Relaxed structures from a DFT study of CH3CNHCH adsorbed on Ru(10-15)

They can include metastable forms and reference structures, such as a clean host or a free molecule. Learned potentials proposed many of the starting structures, and made any amorphous part.

A slab (C3H5NRu80), relaxed in rev-vdW-DF2 with the first 40 atoms held:
89
Lattice="12.5651 0 0 -1.1695 10.7792 0 0 0 25" pbc="T T F"
Ru 6.883 0.747 6
Ru 6.591 3.442 6
Ru 6.299 6.136 6
Ru 6.006 8.831 6
Ru 0.308 0.034 6.134
Ru 0.016 2.728 6.134
Ru -0.276 5.423 6.134
Ru -0.569 8.118 6.134
Ru 4.544 1.856 6.803
Ru 4.252 4.551 6.803
Ru 3.96 7.246 6.803
Ru 3.667 9.941 6.803
Ru 10.535 1.143 6.937
Ru 10.242 3.838 6.937
Ru 9.95 6.533 6.937
Ru 9.657 9.227 6.937
Ru 2.498 0.271 7.607
Ru 2.205 2.966 7.607
Ru 1.913 5.661 7.607
Ru 1.621 8.355 7.607
Ru 8.196 2.252 7.741
Ru 7.903 4.947 7.741
Ru 7.611 7.642 7.741
Ru 7.318 10.337 7.741
Ru 0.159 1.381 8.411
Ru -0.134 4.075 8.411
Ru -0.426 6.77 8.411
Ru -0.718 9.465 8.411
Ru 6.149 0.667 8.544
Ru 5.857 3.362 8.544
Ru 5.564 6.057 8.544
Ru 5.272 8.752 8.544
Ru 10.385 2.49 9.214
Ru 10.092 5.185 9.214
Ru 9.8 7.88 9.214
Ru 9.508 10.574 9.214
Ru 3.81 1.777 9.348
Ru 3.518 4.471 9.348
Ru 3.225 7.166 9.348
Ru 2.933 9.861 9.348
Ru 8.343 0.907 10.008
Ru 8.059 3.607 10.018
Ru 7.782 6.301 10.035
Ru 7.475 8.982 10.02
Ru 1.766 0.188 10.112
Ru 1.475 2.886 10.112
Ru 1.175 5.582 10.118
Ru 0.884 8.272 10.119
Ru 5.998 2.015 10.8
Ru 5.705 4.71 10.797
Ru 5.413 7.405 10.796
Ru 5.118 10.1 10.799
Ru 11.961 1.296 10.933
Ru 11.674 3.988 10.943
Ru 11.382 6.689 10.941
Ru 11.088 9.383 10.948
Ru 3.922 0.428 11.636
Ru 3.626 3.116 11.639
Ru 3.33 5.81 11.643
Ru 3.041 8.516 11.64
Ru 9.625 2.388 11.735
Ru 8.748 10.511 11.72
Ru 9.298 5.085 11.832
Ru 9.001 7.815 11.871
Ru 1.565 1.529 12.321
Ru 1.306 4.213 12.328
Ru 1.02 6.924 12.337
Ru 0.722 9.634 12.329
Ru 7.536 0.822 12.473
Ru 7.23 3.496 12.478
Ru 6.917 6.205 12.48
Ru 6.635 8.917 12.477
Ru 11.91 2.631 13.087
Ru 11.603 5.332 13.075
Ru 11.313 8.051 13.082
Ru 11.034 10.766 13.092
Ru 5.301 1.936 13.235
Ru 4.999 4.628 13.233
Ru 4.699 7.33 13.229
Ru 4.421 10.028 13.234
C 9.665 5.259 13.901
C 9.421 7.729 13.98
H 9.456 4.41 14.567
N 9.415 6.46 14.562
H 9.091 9.787 14.61
C 8.939 8.761 14.981
H 7.852 8.652 15.17
H 9.197 6.408 15.565
H 9.47 8.658 15.947

A slab (C3H5NRu80), relaxed in rev-vdW-DF2 with the first 40 atoms held:
89
Lattice="12.5651 0 0 -1.1695 10.7792 0 0 0 25" pbc="T T F"
Ru 6.883 0.747 6
Ru 6.591 3.442 6
Ru 6.299 6.136 6
Ru 6.006 8.831 6
Ru 0.308 0.034 6.134
Ru 0.016 2.728 6.134
Ru -0.276 5.423 6.134
Ru -0.569 8.118 6.134
Ru 4.544 1.856 6.803
Ru 4.252 4.551 6.803
Ru 3.96 7.246 6.803
Ru 3.667 9.941 6.803
Ru 10.535 1.143 6.937
Ru 10.242 3.838 6.937
Ru 9.95 6.533 6.937
Ru 9.657 9.227 6.937
Ru 2.498 0.271 7.607
Ru 2.205 2.966 7.607
Ru 1.913 5.661 7.607
Ru 1.621 8.355 7.607
Ru 8.196 2.252 7.741
Ru 7.903 4.947 7.741
Ru 7.611 7.642 7.741
Ru 7.318 10.337 7.741
Ru 0.159 1.381 8.411
Ru -0.134 4.075 8.411
Ru -0.426 6.77 8.411
Ru -0.718 9.465 8.411
Ru 6.149 0.667 8.544
Ru 5.857 3.362 8.544
Ru 5.564 6.057 8.544
Ru 5.272 8.752 8.544
Ru 10.385 2.49 9.214
Ru 10.092 5.185 9.214
Ru 9.8 7.88 9.214
Ru 9.508 10.574 9.214
Ru 3.81 1.777 9.348
Ru 3.518 4.471 9.348
Ru 3.225 7.166 9.348
Ru 2.933 9.861 9.348
Ru 8.346 0.909 10.016
Ru 8.056 3.604 9.989
Ru 7.762 6.294 10.008
Ru 7.47 8.988 10.009
Ru 1.766 0.19 10.112
Ru 1.472 2.885 10.112
Ru 1.177 5.582 10.107
Ru 0.889 8.274 10.111
Ru 6.008 2.015 10.791
Ru 5.709 4.717 10.787
Ru 5.419 7.399 10.794
Ru 5.127 10.112 10.798
Ru 11.971 1.297 10.933
Ru 11.675 3.995 10.93
Ru 11.383 6.69 10.932
Ru 11.091 9.382 10.932
Ru 3.627 3.126 11.617
Ru 3.324 5.817 11.634
Ru 3.907 0.425 11.657
Ru 9.642 2.413 11.722
Ru 9.041 7.795 11.741
Ru 3.049 8.514 11.656
Ru 8.747 10.494 11.746
Ru 9.324 5.097 11.75
Ru 1.578 1.535 12.323
Ru 1.281 4.231 12.317
Ru 0.99 6.927 12.324
Ru 0.7 9.618 12.326
Ru 7.593 0.783 12.489
Ru 7.304 3.536 12.515
Ru 6.961 6.195 12.48
Ru 6.668 8.91 12.466
Ru 11.886 2.653 13.078
Ru 11.591 5.347 13.076
Ru 11.299 8.043 13.078
Ru 11.006 10.738 13.079
Ru 4.742 7.321 13.226
Ru 4.43 9.984 13.232
Ru 5.241 1.844 13.286
Ru 4.983 4.705 13.271
C 7.26 2.548 14.268
H 8.073 1.966 14.737
C 5.02 3.394 14.803
N 6.163 2.644 15.14
H 2.993 3.75 15.415
C 3.934 3.382 15.844
H 6.163 2.096 16.011
H 3.748 2.364 16.234
H 4.204 4.038 16.689

A slab (C3H5NRu80), relaxed in rev-vdW-DF2 with the first 40 atoms held:
89
Lattice="12.5651 0 0 -1.1695 10.7792 0 0 0 25" pbc="T T F"
Ru 6.883 0.747 6
Ru 6.591 3.442 6
Ru 6.299 6.136 6
Ru 6.006 8.831 6
Ru 0.308 0.034 6.134
Ru 0.016 2.728 6.134
Ru -0.276 5.423 6.134
Ru -0.569 8.118 6.134
Ru 4.544 1.856 6.803
Ru 4.252 4.551 6.803
Ru 3.96 7.246 6.803
Ru 3.667 9.941 6.803
Ru 10.535 1.143 6.937
Ru 10.242 3.838 6.937
Ru 9.95 6.533 6.937
Ru 9.657 9.227 6.937
Ru 2.498 0.271 7.607
Ru 2.205 2.966 7.607
Ru 1.913 5.661 7.607
Ru 1.621 8.355 7.607
Ru 8.196 2.252 7.741
Ru 7.903 4.947 7.741
Ru 7.611 7.642 7.741
Ru 7.318 10.337 7.741
Ru 0.159 1.381 8.411
Ru -0.134 4.075 8.411
Ru -0.426 6.77 8.411
Ru -0.718 9.465 8.411
Ru 6.149 0.667 8.544
Ru 5.857 3.362 8.544
Ru 5.564 6.057 8.544
Ru 5.272 8.752 8.544
Ru 10.385 2.49 9.214
Ru 10.092 5.185 9.214
Ru 9.8 7.88 9.214
Ru 9.508 10.574 9.214
Ru 3.81 1.777 9.348
Ru 3.518 4.471 9.348
Ru 3.225 7.166 9.348
Ru 2.933 9.861 9.348
Ru 8.35 0.904 10.015
Ru 8.057 3.603 10.008
Ru 7.763 6.3 10.017
Ru 7.457 8.987 9.999
Ru 1.765 0.194 10.104
Ru 1.477 2.884 10.114
Ru 1.182 5.58 10.112
Ru 0.891 8.271 10.115
Ru 5.996 2.025 10.793
Ru 5.703 4.701 10.797
Ru 5.418 7.401 10.798
Ru 5.121 10.099 10.802
Ru 11.966 1.291 10.945
Ru 11.677 3.993 10.937
Ru 11.383 6.695 10.947
Ru 11.115 9.394 10.951
Ru 3.925 0.442 11.634
Ru 3.644 3.125 11.637
Ru 3.34 5.802 11.638
Ru 3.051 8.509 11.63
Ru 9.626 2.411 11.746
Ru 9.343 5.112 11.74
Ru 9.081 7.765 11.793
Ru 8.771 10.548 11.76
Ru 1.585 1.526 12.338
Ru 1.284 4.225 12.32
Ru 1.02 6.905 12.337
Ru 0.752 9.633 12.312
Ru 7.521 0.856 12.471
Ru 7.264 3.516 12.47
Ru 6.949 6.169 12.474
Ru 6.635 8.902 12.594
Ru 11.893 2.656 13.084
Ru 11.604 5.337 13.088
Ru 11.417 8.085 13.122
Ru 5.313 1.944 13.23
Ru 5.024 4.636 13.233
Ru 4.708 7.282 13.239
C 8.505 9.106 13.207
Ru 4.403 10.073 13.241
Ru 11.115 10.739 13.155
H 5.528 8.788 14.113
N 9.104 9.312 14.443
C 10.459 9.105 14.608
H 8.526 9.677 15.212
C 10.93 9.174 16.035
H -0.541 9.159 16.089
H 10.574 10.098 16.53
H 10.541 8.312 16.605
